Relaxed structures: Pmn21 WTe2(001) on Pnma SrH2(100)

6 cells of WTe2(001) on 5 of SrH2(100), with [100] along [001]; the film is strained by +4.2% and +1.7% in the plane and −3.4% along its normal. The learned potential PET-MAD placed the film on the substrate, for up to three pairs of terminations. DFT then relaxed up to 6 Å on each side of the interface, with the rest of the substrate held and the rest of the film rigid, and the same atoms of each slab alone.

The interface (120 H, 60 Sr, 48 Te and 24 W atoms), relaxed in r2SCAN+rVV10:
252
Lattice="0 7.2865 0 -19.1566 0 0 0 0 44.8" pbc="T T F"
H -16.28 4.979 6.872
H -12.449 4.979 6.872
H -8.617 4.979 6.872
H -4.786 4.979 6.872
H -0.955 4.979 6.872
H -16.277 0.625 7.146
H -12.446 0.625 7.146
H -8.615 0.625 7.146
H -4.784 0.625 7.146
H -0.952 0.625 7.146
Sr -18.191 6.364 7.741
Sr -14.36 6.364 7.741
Sr -10.529 6.364 7.741
Sr -6.697 6.364 7.741
Sr -2.866 6.364 7.741
Sr -16.28 2.851 8.093
Sr -12.448 2.851 8.093
Sr -8.617 2.851 8.093
Sr -4.786 2.851 8.093
Sr -0.955 2.851 8.093
H -18.198 4.082 8.683
H -14.367 4.082 8.683
H -10.535 4.082 8.683
H -6.704 4.082 8.683
H -2.873 4.082 8.683
H -18.194 1.266 9.329
H -14.363 1.266 9.329
H -10.532 1.266 9.329
H -6.7 1.266 9.329
H -2.869 1.266 9.329
H -16.28 5.961 9.713
H -12.449 5.961 9.713
H -8.617 5.961 9.713
H -4.786 5.961 9.713
H -0.955 5.961 9.713
H -16.28 3.109 10.498
H -12.449 3.109 10.498
H -8.618 3.109 10.498
H -4.786 3.109 10.498
H -0.955 3.109 10.498
Sr -18.196 4.469 11.068
Sr -14.364 4.469 11.068
Sr -10.533 4.469 11.068
Sr -6.702 4.469 11.068
Sr -2.87 4.469 11.068
Sr -16.281 0.79 11.16
Sr -12.45 0.79 11.16
Sr -8.618 0.79 11.16
Sr -4.787 0.79 11.16
Sr -0.956 0.79 11.16
H -18.197 6.769 11.805
H -14.366 6.769 11.805
H -10.535 6.769 11.805
H -6.703 6.769 11.805
H -2.872 6.769 11.805
H -18.199 2.345 12.532
H -14.367 2.345 12.532
H -10.536 2.345 12.532
H -6.705 2.345 12.532
H -2.873 2.345 12.532
H -16.283 4.941 12.87
H -12.452 4.941 12.87
H -8.62 4.941 12.87
H -4.789 4.941 12.87
H -0.958 4.941 12.87
H -16.283 0.518 13.621
H -12.452 0.518 13.621
H -8.62 0.518 13.621
H -4.789 0.518 13.621
H -0.958 0.518 13.621
Sr -18.199 6.466 14.214
Sr -14.367 6.466 14.214
Sr -10.536 6.466 14.214
Sr -6.705 6.466 14.214
Sr -2.873 6.466 14.214
Sr -16.283 2.823 14.347
Sr -12.452 2.823 14.347
Sr -8.62 2.823 14.347
Sr -4.789 2.823 14.347
Sr -0.958 2.823 14.347
H -18.199 4.161 14.939
H -14.367 4.161 14.939
H -10.536 4.161 14.939
H -6.705 4.161 14.939
H -2.873 4.161 14.939
H -18.199 1.298 15.691
H -14.367 1.298 15.691
H -10.536 1.298 15.691
H -6.705 1.298 15.691
H -2.873 1.298 15.691
H -16.283 5.988 16.029
H -12.452 5.988 16.029
H -8.62 5.988 16.029
H -4.789 5.988 16.029
H -0.958 5.988 16.029
H -16.283 3.125 16.781
H -12.452 3.125 16.781
H -8.62 3.125 16.781
H -4.789 3.125 16.781
H -0.958 3.125 16.781
Sr -18.199 4.463 17.373
Sr -14.367 4.463 17.373
Sr -10.536 4.463 17.373
Sr -6.705 4.463 17.373
Sr -2.873 4.463 17.373
Sr -16.283 0.82 17.506
Sr -12.452 0.82 17.506
Sr -8.62 0.82 17.506
Sr -4.789 0.82 17.506
Sr -0.958 0.82 17.506
H -18.199 6.769 18.099
H -14.367 6.769 18.099
H -10.536 6.769 18.099
H -6.705 6.769 18.099
H -2.873 6.769 18.099
H -18.199 2.345 18.851
H -14.367 2.345 18.851
H -10.536 2.345 18.851
H -6.705 2.345 18.851
H -2.873 2.345 18.851
H -16.283 4.941 19.189
H -12.452 4.941 19.189
H -8.62 4.941 19.189
H -4.789 4.941 19.189
H -0.958 4.941 19.189
H -16.281 0.52 19.936
H -12.453 0.511 19.916
H -8.625 0.52 19.943
H -4.792 0.517 19.922
H -0.963 0.521 19.926
Sr -18.204 6.479 20.537
Sr -14.36 6.477 20.541
Sr -10.549 6.473 20.539
Sr -6.702 6.473 20.536
Sr -2.879 6.492 20.548
Sr -16.283 2.835 20.623
Sr -8.627 2.841 20.615
Sr -0.957 2.825 20.642
Sr -12.452 2.8 20.659
Sr -4.8 2.811 20.652
H -18.201 4.171 21.236
H -14.356 4.164 21.227
H -10.549 4.164 21.232
H -6.707 4.166 21.239
H -2.885 4.17 21.218
H -18.214 1.325 21.953
H -14.351 1.321 21.976
H -10.564 1.314 21.978
H -6.692 1.312 21.97
H -2.882 1.348 21.992
H -16.268 5.961 22.345
H -8.632 5.954 22.333
H -12.444 5.961 22.408
H -4.82 5.974 22.397
H -0.964 5.976 22.368
H -16.272 3.187 23.02
H -8.643 3.188 23
H -12.44 3.149 23.092
H -4.828 3.167 23.092
H -0.952 3.181 23.074
Sr -18.177 4.412 23.642
Sr -14.358 4.391 23.625
Sr -10.54 4.403 23.638
Sr -6.75 4.413 23.647
Sr -2.891 4.384 23.601
Sr -8.642 0.866 23.749
Sr -16.274 0.865 23.789
Sr -0.946 0.866 23.889
Sr -12.44 0.863 24.003
Sr -4.846 0.866 23.959
H -2.89 6.632 24.422
H -18.173 6.684 24.417
H -14.375 6.639 24.48
H -10.497 6.652 24.467
H -6.792 6.673 24.471
H -18.147 2.226 24.7
H -6.829 2.231 24.743
H -14.395 2.213 24.773
H -10.461 2.223 24.804
H -2.894 2.213 24.767
Te -9.085 4.174 27.023
Te -15.607 0.528 27.143
Te -9.097 0.525 27.067
Te -15.595 4.171 27.102
Te -2.703 0.527 27.235
Te -2.716 4.181 27.226
Te -12.416 2.339 27.64
Te -12.41 5.99 27.626
Te -18.791 2.341 27.85
Te -5.935 2.344 27.77
Te -18.789 5.99 27.826
Te -5.944 5.984 27.754
W -14.958 2.356 29.027
W -8.552 2.356 28.979
W -14.954 5.982 29.03
W -8.548 5.984 28.992
W -10.815 4.172 29.139
W -10.822 0.522 29.154
W -2.187 2.351 29.167
W -2.176 5.993 29.181
W -17.203 0.521 29.322
W -4.428 0.519 29.337
W -17.198 4.176 29.302
W -4.426 4.175 29.336
Te -13.369 0.529 30.455
Te -7.042 0.53 30.509
Te -13.357 4.168 30.454
Te -7.037 4.165 30.508
Te -0.608 0.533 30.622
Te -0.6 4.165 30.613
Te -10.252 2.35 31.078
Te -10.256 5.986 31.087
Te -16.564 2.353 31.215
Te -16.56 5.985 31.22
Te -3.881 2.346 31.272
Te -3.885 5.989 31.28
Te -13.462 2.345 33.887
Te -7.076 2.345 33.887
Te -0.691 2.345 33.887
Te -13.462 5.989 33.887
Te -7.076 5.989 33.887
Te -0.691 5.989 33.887
Te -16.609 0.52 34.526
Te -10.224 0.52 34.526
Te -3.838 0.52 34.526
Te -16.609 4.163 34.526
Te -10.224 4.163 34.526
Te -3.838 4.163 34.526
W -14.04 0.522 35.816
W -7.655 0.522 35.816
W -1.269 0.522 35.816
W -14.04 4.166 35.816
W -7.655 4.166 35.816
W -1.269 4.166 35.816
W -18.184 2.342 36.021
W -11.798 2.342 36.021
W -5.413 2.342 36.021
W -18.184 5.985 36.021
W -11.798 5.985 36.021
W -5.413 5.985 36.021
Te -15.619 2.341 37.339
Te -9.233 2.341 37.339
Te -2.848 2.341 37.339
Te -15.619 5.984 37.339
Te -9.233 5.984 37.339
Te -2.848 5.984 37.339
Te -18.776 0.521 37.954
Te -12.39 0.521 37.954
Te -6.005 0.521 37.954
Te -18.776 4.165 37.954
Te -12.39 4.165 37.954
Te -6.005 4.165 37.954

The strained slab of Pmn21 WTe2(001) alone (48 Te and 24 W atoms), relaxed in r2SCAN+rVV10:
72
Lattice="0 7.2865 0 -19.1566 0 0 0 0 25.6" pbc="T T F"
Te -15.612 0.468 7.478
Te -9.225 0.467 7.477
Te -2.839 0.469 7.476
Te -15.613 4.11 7.475
Te -9.226 4.112 7.475
Te -2.838 4.111 7.478
Te -18.84 2.291 8.09
Te -12.456 2.29 8.09
Te -6.069 2.289 8.092
Te -18.84 5.934 8.089
Te -12.456 5.933 8.091
Te -6.069 5.933 8.091
W -15.027 2.292 9.409
W -8.643 2.291 9.407
W -2.255 2.288 9.409
W -15.029 5.929 9.407
W -8.641 5.931 9.408
W -2.256 5.935 9.408
W -17.278 0.472 9.62
W -10.892 0.466 9.618
W -4.507 0.471 9.618
W -17.28 4.108 9.618
W -10.893 4.114 9.618
W -4.505 4.11 9.62
Te -13.468 0.468 10.875
Te -7.082 0.468 10.875
Te -0.696 0.467 10.877
Te -13.468 4.111 10.875
Te -7.081 4.113 10.874
Te -0.697 4.112 10.878
Te -16.696 2.29 11.545
Te -10.31 2.29 11.543
Te -3.923 2.29 11.546
Te -16.696 5.933 11.542
Te -10.31 5.933 11.544
Te -3.923 5.934 11.543
Te -13.555 2.292 14.233
Te -7.17 2.292 14.233
Te -0.784 2.292 14.233
Te -13.555 5.935 14.233
Te -7.17 5.935 14.233
Te -0.784 5.935 14.233
Te -16.703 0.466 14.872
Te -10.317 0.466 14.872
Te -3.932 0.466 14.872
Te -16.703 4.11 14.872
Te -10.317 4.11 14.872
Te -3.932 4.11 14.872
W -14.134 0.469 16.163
W -7.748 0.469 16.163
W -1.363 0.469 16.163
W -14.134 4.112 16.163
W -7.748 4.112 16.163
W -1.363 4.112 16.163
W -18.277 2.288 16.368
W -11.892 2.288 16.368
W -5.506 2.288 16.368
W -18.277 5.932 16.368
W -11.892 5.932 16.368
W -5.506 5.932 16.368
Te -15.712 2.288 17.686
Te -9.327 2.288 17.686
Te -2.941 2.288 17.686
Te -15.712 5.931 17.686
Te -9.327 5.931 17.686
Te -2.941 5.931 17.686
Te -18.869 0.468 18.301
Te -12.484 0.468 18.301
Te -6.098 0.468 18.301
Te -18.869 4.112 18.301
Te -12.484 4.112 18.301
Te -6.098 4.112 18.301
